Relaxed structures from a DFT study of interstitial H in amorphous Ga2O3

They can include metastable forms and reference structures, such as a clean host or a free molecule. Learned potentials proposed many of the starting structures, and made any amorphous part.

A periodic cell (Ga72HO108, charge +1), relaxed in r2SCAN:
181
Lattice="12.7443 0 0 0 12.7443 0 0 0 12.7443" pbc="T T T"
O 3.404 11.158 0.214
Ga 7.791 12.067 0.284
O 4.294 3.803 0.497
O 0.853 12.373 0.477
O 10.703 3.884 0.649
O 8.881 10.538 0.637
Ga 1.653 10.712 0.646
Ga 8.041 7.131 0.721
O 9.794 7.754 0.663
Ga 11.721 12.316 0.697
O 7.787 5.335 0.766
O 6.168 11.31 0.766
O 0.726 2.476 0.861
O 1.653 5.282 0.917
O 5.184 6.337 0.906
Ga 8.722 3.732 1.07
Ga 5.971 4.577 1.113
Ga 1.949 1.176 1.179
Ga 5.938 9.525 1.178
O 12.673 7.513 1.317
O 6.922 3.02 1.421
O 8.268 0.607 1.51
O 11.032 1.027 1.596
Ga 11.854 2.73 1.568
O 11.498 10.682 1.606
Ga 4.463 11.852 1.629
Ga 2.871 4.085 1.665
O 7.06 8.265 1.853
Ga 10.956 7.298 1.981
O 3.092 7.703 2.034
Ga 1.497 6.736 2.134
O 5.203 0.639 2.271
O 1.48 9.933 2.31
Ga 9.684 10.388 2.334
Ga 6.844 1.501 2.424
O 2.803 2.47 2.439
O 4.652 10.172 2.466
O 2.718 12.697 2.551
O 9.289 3.087 2.683
Ga 4.583 6.554 2.712
Ga 9.535 1.104 2.993
O 5.722 5.03 2.987
Ga 3.113 9.291 2.98
O 3.096 5.345 3.059
O 10.365 6.063 3.08
O 10.672 8.828 3.082
Ga 12.508 10.095 3.12
O 12.069 3.687 3.172
Ga 4.028 1.52 3.408
O 8.091 10.101 3.527
O 9.961 11.898 3.543
Ga 10.335 4.331 3.557
Ga 7.023 8.582 3.829
O 0.063 11.798 3.761
O 7.822 1.063 3.941
O 0.905 6.577 3.906
O 5.317 7.798 3.915
O 5.609 2.272 4.186
Ga 1.698 12.657 4.191
O 8.288 7.302 4.326
O 10.68 1.641 4.376
Ga 5.659 4.069 4.533
Ga 0.082 2.858 4.623
Ga 11.601 0.128 4.666
Ga 9.954 8.068 4.677
O 2.997 9.06 4.736
Ga 2.25 5.453 4.781
O 12.651 9.296 4.84
Ga 8.934 11.134 4.913
O 0.489 1.131 4.986
O 3.108 1.279 4.997
O 1.734 3.675 5
O 9.394 4.484 5.156
Ga 6.77 0.937 5.428
Ga 0.094 7.372 5.39
O 2.567 11.574 5.376
Ga 8.181 5.862 5.548
O 9.918 9.705 5.554
O 3.35 6.682 5.676
Ga 4.518 8.227 5.654
O 5.369 12.384 5.749
O 4.244 4.213 5.769
O 6.667 4.927 5.796
O 11.044 7.02 5.779
O 6.382 9.35 5.777
O 7.878 12.087 6.035
O 11.962 3.633 6.069
Ga 1.994 9.919 6.101
Ga 3.037 2.848 6.164
O 10.952 11.984 6.205
Ga 11.64 10.17 6.308
Ga 3.667 0.026 6.392
O 1.038 5.813 6.463
Ga 6.434 11.05 6.547
Ga 10.199 3.574 6.559
O 1.068 8.241 6.794
O 8.513 7.097 6.915
O 5.631 7.192 6.863
O 6.903 1.938 6.974
Ga 5.139 5.384 7.052
O 0.542 10.787 7.084
O 3.505 9.272 7.156
O 4.038 1.68 7.31
O 9.821 1.946 7.257
Ga 0.47 4.27 7.262
Ga 2.432 6.918 7.297
Ga 7.104 8.269 7.326
Ga 10.708 0.299 7.711
O 2.03 3.348 7.698
Ga 10.263 6.897 7.663
O 11.207 8.921 7.687
O 9.766 4.932 7.781
O 8.165 9.928 7.898
O 2.843 11.993 7.971
O 12.439 0.728 8.243
Ga 8.211 1.528 8.228
O 3.623 5.739 8.163
O 5.68 10.929 8.247
Ga 5.434 2.3 8.312
O 5.749 4.15 8.409
Ga 0.073 8.147 8.434
Ga 0.968 12.052 8.359
Ga 3.872 10.499 8.496
O 11.922 6.517 8.557
O 9.194 0.052 8.783
O 12.342 3.833 8.809
Ga 9.817 9.631 8.833
O 1.902 7.347 9.095
O 6.647 8.36 9.223
O 9.566 7.778 9.307
O 10.981 11.107 9.257
O 6.479 1.103 9.36
Ga 8.985 4.484 9.368
Ga 2.566 3.154 9.47
Ga 7.061 10.179 9.478
Ga 12.473 2.102 9.593
O 8.277 2.825 9.576
O 0.462 9.344 9.735
O 7.634 5.635 9.845
Ga 3.214 6.173 9.921
O 1.498 1.767 10.04
O 4.204 2.556 10.019
Ga 11.927 5.334 10.009
Ga 6.013 4.791 10.129
Ga 7.946 7.398 10.107
O 3.527 9.611 10.093
O 1.006 11.859 10.246
Ga 5.597 0.012 10.524
O 8.826 10.284 10.477
Ga 9.709 12.144 10.488
O 3.863 12.184 10.479
O 11.037 1.826 10.644
O 2.337 4.664 10.561
O 10.228 4.854 10.645
Ga 2.001 8.673 10.559
O 4.953 6.182 10.688
Ga 12.211 10.695 10.654
O 6.134 11.007 10.861
Ga 2.293 0.336 10.955
Ga 7.393 2.055 11.126
O 12.589 4.014 11.311
O 0.069 6.598 11.295
O 8.285 0.164 11.442
O 6.256 3.592 11.469
O 2.771 7.233 11.542
Ga 4.408 10.48 11.488
Ga 10.827 3.347 11.634
O 11.204 9.202 11.572
O 11.151 11.909 11.727
O 7.905 8.045 11.825
Ga 4.571 2.485 11.923
Ga 1.122 5.143 11.925
O 5.894 1.121 11.986
Ga 9.41 9.263 12.08
Ga 4.489 7.193 12.214
O 1.127 9.432 12.168
O 8.859 2.588 12.264
Ga 12.49 8.119 12.29
O 3.042 1.298 12.394
O 5.022 8.937 12.432
H 9.074 1.725 12.677

A periodic cell (Ga72HO108, charge +1), relaxed in HSE06:
181
Lattice="12.7443 0 0 0 12.7443 0 0 0 12.7443" pbc="T T T"
O 3.413 11.161 0.22
Ga 7.801 12.059 0.3
O 4.297 3.806 0.488
O 0.846 12.355 0.49
O 8.888 10.527 0.645
Ga 1.663 10.71 0.649
O 10.688 3.841 0.656
Ga 8.053 7.108 0.707
O 9.795 7.743 0.661
Ga 11.717 12.299 0.699
O 7.78 5.318 0.765
O 6.177 11.293 0.763
O 0.694 2.443 0.885
O 1.669 5.291 0.91
O 5.165 6.332 0.904
Ga 8.705 3.701 1.06
Ga 5.966 4.577 1.122
Ga 1.942 1.174 1.175
Ga 5.935 9.511 1.168
O 12.662 7.503 1.323
O 6.905 3.014 1.427
O 8.241 0.591 1.534
O 11.014 0.993 1.608
Ga 11.828 2.691 1.588
O 11.5 10.671 1.624
Ga 4.484 11.841 1.624
Ga 2.884 4.095 1.66
O 7.061 8.246 1.83
Ga 10.944 7.285 1.988
Ga 1.489 6.733 2.136
O 3.078 7.703 2.06
O 5.19 0.625 2.283
O 1.489 9.943 2.317
Ga 9.685 10.368 2.341
Ga 6.824 1.499 2.434
O 2.81 2.478 2.418
O 4.652 10.161 2.45
O 2.702 12.715 2.563
O 9.271 3.067 2.675
Ga 4.573 6.555 2.708
Ga 9.506 1.08 2.998
O 5.71 5.033 2.985
O 10.341 6.022 3.036
Ga 3.116 9.294 2.989
O 3.092 5.348 3.058
O 10.648 8.807 3.084
Ga 12.52 10.107 3.125
O 12.042 3.656 3.184
Ga 4.009 1.518 3.403
Ga 10.312 4.307 3.548
O 8.082 10.068 3.527
O 9.934 11.874 3.542
Ga 7.031 8.544 3.796
O 0.053 11.797 3.785
O 7.792 1.057 3.949
O 0.901 6.582 3.909
O 5.322 7.796 3.903
O 5.59 2.278 4.175
Ga 1.686 12.666 4.19
O 8.297 7.296 4.341
O 10.63 1.616 4.382
Ga 5.66 4.069 4.527
Ga 0.109 2.888 4.627
Ga 11.592 0.14 4.667
Ga 9.948 8.088 4.694
O 3.036 9.109 4.749
Ga 2.253 5.474 4.779
O 12.627 9.291 4.831
O 0.475 1.152 4.943
Ga 8.905 11.115 4.901
O 3.102 1.298 5.004
O 1.748 3.698 5.005
O 9.409 4.481 5.164
Ga 6.762 0.922 5.44
Ga 0.092 7.381 5.39
O 2.545 11.603 5.393
Ga 8.191 5.851 5.552
O 9.915 9.719 5.561
O 3.338 6.714 5.66
Ga 4.538 8.234 5.65
O 4.251 4.231 5.763
O 6.679 4.915 5.786
O 11.043 7.029 5.775
O 6.362 9.343 5.796
O 5.356 12.385 5.763
O 7.855 12.061 6.025
O 11.982 3.622 6.087
Ga 2.018 9.936 6.12
Ga 3.054 2.865 6.165
O 10.976 11.993 6.215
Ga 11.647 10.179 6.304
Ga 3.658 0.043 6.396
O 1.042 5.827 6.465
Ga 6.409 11.042 6.549
Ga 10.217 3.575 6.561
O 5.643 7.179 6.846
O 1.067 8.253 6.785
O 8.518 7.089 6.916
O 6.904 1.913 6.988
Ga 5.15 5.381 7.047
O 0.55 10.78 7.096
O 3.504 9.276 7.172
O 4.048 1.692 7.308
O 9.83 1.954 7.267
Ga 0.489 4.282 7.265
Ga 2.437 6.941 7.286
Ga 7.107 8.263 7.321
Ga 10.711 0.306 7.711
O 2.047 3.362 7.696
Ga 10.272 6.892 7.661
O 11.211 8.932 7.679
O 9.786 4.93 7.787
O 8.161 9.919 7.905
O 2.843 11.996 7.974
O 3.635 5.768 8.142
O 12.438 0.725 8.25
Ga 8.223 1.535 8.234
Ga 5.438 2.298 8.322
O 5.676 10.921 8.253
O 5.739 4.149 8.409
Ga 0.076 8.168 8.428
Ga 0.97 12.053 8.361
Ga 3.868 10.504 8.508
O 11.929 6.536 8.559
O 9.21 0.067 8.796
O 12.381 3.852 8.823
Ga 9.812 9.624 8.823
O 1.915 7.364 9.085
O 6.659 8.346 9.216
O 9.573 7.779 9.296
O 10.963 11.092 9.267
O 6.481 1.11 9.38
Ga 9.007 4.48 9.375
Ga 2.568 3.163 9.469
Ga 7.052 10.163 9.477
Ga 12.481 2.11 9.58
O 8.272 2.835 9.567
O 7.652 5.628 9.844
O 0.455 9.341 9.751
Ga 3.232 6.185 9.896
O 1.502 1.776 10.028
O 4.197 2.55 10.018
Ga 11.949 5.359 10.011
Ga 6.027 4.795 10.121
Ga 7.96 7.392 10.096
O 3.51 9.623 10.103
O 1 11.867 10.243
Ga 5.596 0.009 10.533
O 2.356 4.683 10.542
O 8.815 10.269 10.48
Ga 9.688 12.11 10.492
O 3.863 12.188 10.483
O 10.252 4.868 10.638
Ga 1.994 8.664 10.564
O 11.069 1.871 10.656
O 4.965 6.186 10.672
Ga 12.201 10.7 10.65
Ga 2.296 0.345 10.941
O 6.121 11.001 10.85
Ga 7.378 2.059 11.116
O 12.615 4.08 11.329
O 0.094 6.642 11.285
O 6.245 3.588 11.449
O 8.289 0.151 11.459
O 2.784 7.221 11.529
Ga 4.403 10.479 11.489
Ga 10.878 3.385 11.639
O 11.207 9.215 11.594
O 11.147 11.913 11.724
O 7.923 8.023 11.816
Ga 4.566 2.486 11.917
Ga 1.163 5.205 11.909
O 5.885 1.125 11.983
Ga 9.411 9.254 12.086
O 8.837 2.588 12.243
Ga 4.5 7.184 12.199
O 1.146 9.418 12.183
Ga 12.491 8.135 12.306
O 3.025 1.303 12.386
O 5.019 8.93 12.425
H 9.091 1.722 12.607

A periodic cell (Ga72HO108, charge -1), relaxed in r2SCAN:
181
Lattice="12.7443 0 0 0 12.7443 0 0 0 12.7443" pbc="T T T"
O 3.404 11.143 0.212
Ga 7.822 12.09 0.339
O 4.265 3.898 0.362
O 0.866 12.411 0.467
O 9.808 7.734 0.62
O 8.891 10.536 0.62
Ga 1.651 10.718 0.633
H 0.546 2.514 0.703
O 10.859 3.992 0.743
Ga 8.049 7.117 0.731
O 6.173 11.305 0.697
Ga 11.736 12.341 0.726
O 5.226 6.354 0.819
Ga 6.043 4.538 0.884
O 1.609 5.175 0.902
O 7.85 5.342 0.923
Ga 8.813 3.713 1.115
Ga 5.95 9.514 1.103
O 12.687 7.479 1.263
O 6.973 2.961 1.35
Ga 1.885 1.131 1.463
O 11.009 1.086 1.496
O 8.289 0.512 1.649
Ga 11.97 2.719 1.597
O 11.519 10.732 1.625
Ga 3.003 4.146 1.657
Ga 4.485 11.831 1.653
O 7.06 8.274 1.833
Ga 10.976 7.291 1.934
O 3.074 7.688 1.963
Ga 1.494 6.682 2.114
O 5.343 0.583 2.281
O 3.008 2.492 2.312
O 1.459 9.972 2.311
Ga 9.67 10.401 2.334
O 4.681 10.108 2.421
Ga 6.925 1.529 2.49
O 2.926 12.614 2.549
Ga 4.611 6.534 2.627
O 9.362 3.09 2.73
O 5.612 4.917 2.846
Ga 3.101 9.28 2.916
Ga 9.628 1.07 3
O 0.76 1.323 2.972
O 3.053 5.389 3.033
O 10.678 8.837 3.023
O 12.119 3.708 3.17
O 10.451 6.145 3.18
Ga 12.486 10.103 3.158
Ga 4.081 1.418 3.365
O 8.073 10.084 3.521
Ga 10.418 4.36 3.59
O 9.942 11.87 3.554
Ga 7.005 8.568 3.819
O 0.875 6.538 3.881
O 5.312 7.727 3.885
O 7.934 1.185 4.019
O 0.001 11.675 4.048
Ga 1.56 0.055 4.224
O 5.629 2.24 4.176
O 10.842 1.579 4.343
O 8.26 7.26 4.297
Ga 0.075 2.558 4.486
Ga 5.611 4.051 4.452
Ga 9.97 7.959 4.585
O 2.977 9.036 4.673
Ga 2.187 5.391 4.762
O 12.638 9.192 4.833
O 3.091 1.279 4.934
Ga 8.952 11.08 4.928
Ga 11.643 0.092 4.955
O 1.659 3.61 4.996
O 9.385 4.45 5.155
O 2.536 11.588 5.308
Ga 6.816 0.934 5.428
Ga 0.06 7.296 5.389
O 0.459 1.018 5.539
Ga 8.163 5.814 5.53
O 9.919 9.604 5.489
O 3.299 6.643 5.65
Ga 4.471 8.184 5.605
O 4.201 4.182 5.712
O 6.594 4.95 5.707
O 6.35 9.318 5.723
O 5.372 12.4 5.742
O 11.01 6.959 5.787
O 11.898 3.553 5.945
Ga 1.949 9.924 6.011
O 7.865 12.052 6.02
Ga 2.987 2.814 6.115
Ga 3.633 0.005 6.332
Ga 11.611 10.081 6.299
O 10.8 11.868 6.31
O 0.994 5.755 6.434
Ga 6.412 11.02 6.507
Ga 10.174 3.464 6.56
O 1.032 8.197 6.784
O 6.982 2.026 6.904
O 8.457 7.038 6.909
O 5.569 7.185 6.853
Ga 5.075 5.373 6.998
Ga 0.426 4.135 7.11
O 3.448 9.245 7.083
O 0.52 10.752 7.063
O 4.008 1.672 7.262
O 9.807 1.846 7.336
Ga 2.375 6.881 7.269
Ga 7.069 8.244 7.309
O 1.998 3.304 7.674
Ga 10.224 6.855 7.651
O 11.166 8.862 7.678
O 9.722 4.849 7.776
O 8.136 9.91 7.844
Ga 10.671 0.048 7.921
O 2.835 11.975 7.952
Ga 5.478 2.293 8.138
O 3.557 5.695 8.132
O 5.647 10.828 8.183
O 12.383 0.668 8.346
Ga 8.168 1.504 8.294
Ga 0.963 12.032 8.337
O 5.707 4.139 8.363
Ga 0.041 8.136 8.427
Ga 3.847 10.447 8.413
O 11.912 6.489 8.523
O 12.306 3.785 8.728
Ga 9.771 9.636 8.838
O 9.189 0.113 9.05
O 6.356 0.938 9.061
O 1.9 7.38 9.076
O 11.02 11.087 9.069
O 6.62 8.346 9.201
O 9.549 7.733 9.274
Ga 2.539 3.159 9.441
Ga 8.915 4.438 9.37
Ga 7.055 10.172 9.467
Ga 12.45 2.121 9.574
O 8.099 2.811 9.65
O 7.581 5.635 9.772
O 0.398 9.311 9.765
Ga 11.908 5.281 9.927
Ga 3.16 6.172 9.895
O 1.462 1.781 10.065
O 4.185 2.682 10.071
Ga 5.965 4.771 10.101
Ga 7.928 7.392 10.085
O 3.487 9.693 10.067
O 0.965 11.836 10.251
O 8.751 10.1 10.425
Ga 5.581 0.122 10.458
O 2.232 4.685 10.51
Ga 1.993 8.71 10.548
O 10.217 4.875 10.576
O 4.907 6.191 10.609
Ga 12.09 10.738 10.568
O 3.82 12.319 10.584
O 10.975 1.854 10.668
Ga 9.884 0.293 10.79
O 6.101 11.102 10.779
Ga 2.179 0.338 11.056
O 12.538 3.935 11.262
O 0.003 6.561 11.284
Ga 4.401 10.57 11.45
Ga 7.431 2.275 11.475
O 2.76 7.252 11.514
O 8.224 0.363 11.577
O 6.305 3.837 11.627
O 11.195 9.275 11.588
Ga 10.71 3.451 11.724
O 11.139 12.012 11.716
O 7.867 7.975 11.83
O 5.822 1.282 11.893
Ga 4.359 2.462 11.941
Ga 1.044 5.118 11.906
Ga 9.361 9.268 12.024
Ga 4.5 7.221 12.141
O 8.962 2.915 12.22
Ga 12.484 8.134 12.239
O 1.154 9.406 12.185
O 5.035 8.969 12.338
O 2.813 1.401 12.495

A periodic cell (Ga72HO108, charge -1), relaxed in HSE06:
181
Lattice="12.7443 0 0 0 12.7443 0 0 0 12.7443" pbc="T T T"
O 3.412 11.142 0.213
Ga 7.827 12.088 0.347
O 4.268 3.883 0.367
O 0.864 12.395 0.491
O 9.804 7.733 0.626
O 8.898 10.533 0.62
Ga 1.661 10.713 0.634
H 0.537 2.507 0.704
O 10.85 3.965 0.745
Ga 8.054 7.109 0.724
O 6.179 11.298 0.699
Ga 11.738 12.327 0.733
O 5.2 6.347 0.816
Ga 6.037 4.537 0.889
O 1.617 5.18 0.892
O 7.842 5.339 0.923
Ga 8.802 3.704 1.113
Ga 5.943 9.511 1.1
O 12.677 7.47 1.262
O 6.967 2.965 1.359
Ga 1.885 1.12 1.465
O 11.01 1.065 1.506
Ga 11.958 2.699 1.605
O 11.521 10.724 1.641
O 8.281 0.513 1.654
Ga 3 4.142 1.652
Ga 4.489 11.828 1.657
O 7.051 8.263 1.817
Ga 10.968 7.286 1.94
O 3.06 7.683 1.987
Ga 1.484 6.677 2.112
O 5.343 0.577 2.29
O 3.007 2.488 2.299
O 1.465 9.972 2.313
Ga 9.672 10.383 2.332
O 4.674 10.102 2.409
Ga 6.918 1.529 2.492
Ga 4.597 6.53 2.623
O 2.933 12.616 2.551
O 9.355 3.081 2.725
O 5.597 4.92 2.846
Ga 3.101 9.277 2.924
Ga 9.619 1.057 3.003
O 0.771 1.326 2.979
O 3.04 5.382 3.028
O 10.66 8.824 3.026
O 12.107 3.691 3.175
O 10.444 6.122 3.16
Ga 12.499 10.119 3.163
Ga 4.078 1.424 3.359
O 8.068 10.056 3.517
O 9.922 11.853 3.543
Ga 10.409 4.349 3.581
Ga 7.006 8.541 3.801
O 0.869 6.544 3.881
O 5.308 7.726 3.877
O 7.921 1.177 4.018
O 0.005 11.686 4.056
Ga 1.562 0.068 4.23
O 5.625 2.247 4.165
O 10.832 1.563 4.34
O 8.265 7.256 4.304
Ga 5.615 4.053 4.45
Ga 0.085 2.566 4.488
Ga 9.962 7.98 4.597
O 2.996 9.063 4.684
Ga 2.176 5.403 4.756
O 12.617 9.197 4.827
O 3.098 1.292 4.935
Ga 8.934 11.065 4.907
Ga 11.651 0.101 4.965
O 1.664 3.623 5.005
O 9.396 4.446 5.159
O 2.533 11.607 5.319
Ga 6.819 0.92 5.431
Ga 0.057 7.309 5.386
O 0.461 1.03 5.537
Ga 8.172 5.806 5.529
O 9.917 9.619 5.494
O 3.283 6.655 5.64
Ga 4.475 8.181 5.603
O 4.212 4.189 5.714
O 6.604 4.944 5.701
O 6.343 9.309 5.732
O 11.008 6.973 5.781
O 5.374 12.4 5.754
O 11.908 3.543 5.957
Ga 1.972 9.94 6.03
O 7.855 12.029 6.003
Ga 2.998 2.826 6.116
Ga 3.638 0.018 6.333
Ga 11.616 10.088 6.299
O 10.824 11.876 6.32
O 0.988 5.761 6.436
Ga 6.404 11.009 6.508
Ga 10.184 3.466 6.562
O 5.571 7.175 6.84
O 1.029 8.202 6.776
O 6.988 2.003 6.909
O 8.459 7.035 6.903
Ga 5.079 5.369 7
Ga 0.437 4.135 7.11
O 3.453 9.255 7.091
O 0.531 10.748 7.069
O 4.017 1.68 7.258
O 9.812 1.853 7.341
Ga 2.368 6.881 7.262
Ga 7.068 8.238 7.302
Ga 10.228 6.855 7.645
O 2.01 3.312 7.675
O 11.17 8.87 7.674
O 9.73 4.852 7.777
O 8.13 9.905 7.847
Ga 10.677 0.045 7.929
O 2.838 11.978 7.951
Ga 5.489 2.291 8.132
O 3.561 5.713 8.125
O 5.648 10.828 8.185
Ga 8.181 1.512 8.301
Ga 0.967 12.032 8.34
O 12.385 0.664 8.356
O 5.698 4.135 8.368
Ga 0.042 8.144 8.422
Ga 3.851 10.455 8.418
O 11.91 6.5 8.53
O 12.325 3.791 8.732
Ga 9.765 9.633 8.832
O 9.208 0.134 9.064
O 6.362 0.953 9.076
O 1.904 7.392 9.066
O 11.01 11.081 9.074
O 6.626 8.339 9.191
O 9.549 7.733 9.259
Ga 2.534 3.168 9.446
Ga 8.918 4.445 9.367
Ga 7.051 10.162 9.465
Ga 12.449 2.125 9.571
O 8.102 2.821 9.645
O 7.583 5.637 9.767
O 0.392 9.308 9.772
Ga 11.91 5.287 9.926
Ga 3.159 6.182 9.884
O 1.458 1.79 10.062
O 4.17 2.684 10.082
Ga 5.97 4.775 10.101
Ga 7.935 7.393 10.075
O 3.477 9.71 10.07
O 0.966 11.841 10.249
O 8.743 10.077 10.421
Ga 5.584 0.123 10.46
O 2.227 4.7 10.501
Ga 1.991 8.715 10.543
O 10.221 4.872 10.568
O 4.903 6.188 10.603
Ga 12.084 10.738 10.566
O 3.826 12.325 10.586
O 10.985 1.862 10.676
Ga 9.89 0.309 10.807
O 6.094 11.101 10.769
Ga 2.187 0.347 11.037
O 12.535 3.955 11.264
O 0.008 6.571 11.284
Ga 7.425 2.284 11.467
O 2.771 7.263 11.497
Ga 4.402 10.57 11.45
O 8.232 0.364 11.59
O 6.305 3.841 11.621
O 11.196 9.279 11.598
Ga 10.71 3.458 11.725
O 11.147 12.017 11.719
O 7.886 7.958 11.822
O 5.823 1.29 11.886
Ga 4.351 2.455 11.942
Ga 1.045 5.13 11.9
Ga 9.362 9.263 12.024
Ga 4.504 7.219 12.129
O 8.954 2.922 12.213
Ga 12.486 8.138 12.243
O 1.157 9.403 12.188
O 5.038 8.966 12.333
O 2.802 1.394 12.49

A periodic cell (Ga72HO108, charge -1), relaxed in r2SCAN:
181
Lattice="12.7443 0 0 0 12.7443 0 0 0 12.7443" pbc="T T T"
O 3.434 11.144 0.234
Ga 7.861 12.104 0.259
O 4.099 3.837 0.362
O 0.944 12.425 0.521
O 8.897 10.568 0.606
O 7.452 5.373 0.668
Ga 8.01 7.086 0.704
O 9.707 7.859 0.697
Ga 1.677 10.721 0.675
O 6.21 11.293 0.722
Ga 11.811 12.315 0.785
O 1.59 5.35 0.887
O 5.001 6.312 0.925
Ga 5.756 4.527 1.073
Ga 5.97 9.504 1.134
Ga 2.133 1.126 1.244
O 1.041 2.628 1.226
Ga 8.566 3.949 1.174
Ga 11.918 2.758 1.382
O 12.568 7.484 1.366
O 6.817 3.016 1.481
O 8.302 0.567 1.559
Ga 2.602 3.912 1.613
O 9.968 5.324 1.596
O 11.553 10.668 1.564
Ga 4.532 11.786 1.655
O 11.258 1.003 1.772
O 7.035 8.233 1.842
Ga 10.799 7.054 1.946
O 3.003 7.648 2.114
Ga 1.403 6.684 2.19
O 3.218 2.355 2.35
O 1.465 9.887 2.301
Ga 9.697 10.369 2.293
O 4.671 10.089 2.44
O 5.354 0.439 2.464
Ga 6.914 1.47 2.452
O 9.401 3.067 2.566
O 2.781 12.584 2.585
Ga 4.451 6.482 2.729
Ga 9.603 1.202 2.978
O 12.027 3.727 3.047
O 5.616 4.981 2.97
O 2.975 5.205 3.024
O 10.655 8.889 3.015
Ga 3.099 9.261 2.972
Ga 12.44 9.935 3.101
Ga 10.351 4.595 3.333
Ga 4.151 1.379 3.514
O 8.053 10.112 3.481
O 9.987 11.896 3.529
O 10.91 6.433 3.67
Ga 7.019 8.559 3.804
O 0.082 11.614 3.823
O 5.306 7.727 3.902
O 7.922 1.16 3.985
O 0.919 6.525 3.975
Ga 1.699 12.561 4.191
O 5.655 2.205 4.295
O 8.31 7.281 4.284
O 10.761 1.65 4.422
Ga 12.61 2.778 4.544
Ga 5.589 4.014 4.494
Ga 11.591 0.032 4.56
Ga 10.076 7.946 4.619
O 3.008 9.068 4.735
O 0.478 1.073 4.84
Ga 2.22 5.344 4.767
O 12.603 9.158 4.854
Ga 8.94 11.074 4.869
O 3.092 1.206 5.006
O 1.606 3.589 4.998
O 9.376 4.544 5.038
Ga 6.827 0.942 5.447
Ga 0.007 7.236 5.43
O 2.582 11.528 5.414
Ga 8.121 5.861 5.496
O 9.908 9.627 5.505
O 3.282 6.656 5.617
Ga 4.495 8.164 5.609
O 4.164 4.168 5.718
O 6.611 4.899 5.737
O 6.388 9.319 5.75
O 5.405 12.376 5.814
O 7.904 12.06 6.001
Ga 2.952 2.789 6.12
O 11.902 3.571 6.098
O 11.006 7.067 6.075
Ga 1.958 9.863 6.095
O 10.929 11.961 6.158
Ga 11.598 10.128 6.274
Ga 3.682 12.728 6.426
Ga 10.104 3.6 6.461
O 0.995 5.754 6.507
Ga 6.481 11.011 6.572
O 5.592 7.163 6.834
O 0.994 8.192 6.839
O 6.934 2.02 6.945
Ga 5.14 5.337 6.988
O 8.414 6.973 6.957
O 0.519 10.775 7.032
O 9.746 1.995 7.236
O 3.438 9.178 7.168
O 4.005 1.672 7.286
Ga 0.427 4.198 7.266
Ga 2.387 6.917 7.256
Ga 7.08 8.235 7.301
Ga 10.657 0.366 7.57
O 1.979 3.262 7.688
Ga 10.172 6.776 7.759
O 11.179 9.089 7.784
O 9.774 4.832 7.875
O 8.123 9.926 7.873
O 3.609 5.678 8.023
O 2.83 11.941 7.998
O 12.414 0.712 8.181
O 5.64 10.8 8.228
Ga 8.139 1.512 8.28
Ga 5.416 2.277 8.273
Ga 0.937 11.991 8.344
O 5.739 4.147 8.419
Ga 12.696 8.178 8.438
Ga 3.839 10.412 8.485
O 11.898 6.513 8.68
O 9.241 0.1 8.769
O 12.436 3.828 8.936
Ga 9.777 9.714 8.894
O 6.406 0.933 9.128
O 2.034 7.342 9.115
O 6.63 8.286 9.191
O 9.547 7.759 9.287
O 10.957 11.206 9.394
Ga 12.463 2.041 9.528
Ga 2.56 3.146 9.453
Ga 9.117 4.345 9.533
Ga 7.041 10.113 9.489
O 8.223 2.754 9.693
O 0.472 9.357 9.716
Ga 3.397 6.194 9.752
O 4.184 2.468 9.977
O 7.768 5.551 9.952
O 1.462 1.793 10.096
Ga 6.107 4.766 10.134
Ga 12.016 5.332 10.136
Ga 7.942 7.364 10.099
O 3.5 9.59 10.129
O 0.996 11.875 10.232
O 2.506 4.729 10.442
Ga 5.644 0.035 10.485
O 8.735 10.126 10.454
O 3.893 12.189 10.492
Ga 10.021 12.639 10.514
O 10.986 1.706 10.573
O 5.051 6.239 10.624
Ga 1.962 8.63 10.56
Ga 12.197 10.688 10.702
O 10.438 4.603 10.786
O 6.141 11.017 10.842
Ga 2.311 0.326 10.93
O 0.115 6.744 11.288
Ga 7.544 2.136 11.431
O 8.412 0.284 11.458
O 6.192 3.592 11.506
O 0.256 4.194 11.452
Ga 4.415 10.51 11.475
O 2.768 7.157 11.583
O 11.178 9.226 11.585
Ga 1.541 5.596 11.824
O 7.84 7.993 11.816
O 11.264 11.988 11.81
Ga 4.555 2.486 11.876
Ga 10.692 3.018 11.946
O 5.953 1.137 11.952
Ga 9.348 9.264 12.056
Ga 4.532 7.182 12.188
O 1.12 9.447 12.18
H 12.547 4.139 12.309
O 3.072 1.265 12.368
O 8.893 2.979 12.367
Ga 12.434 8.184 12.396
O 5.016 8.932 12.397
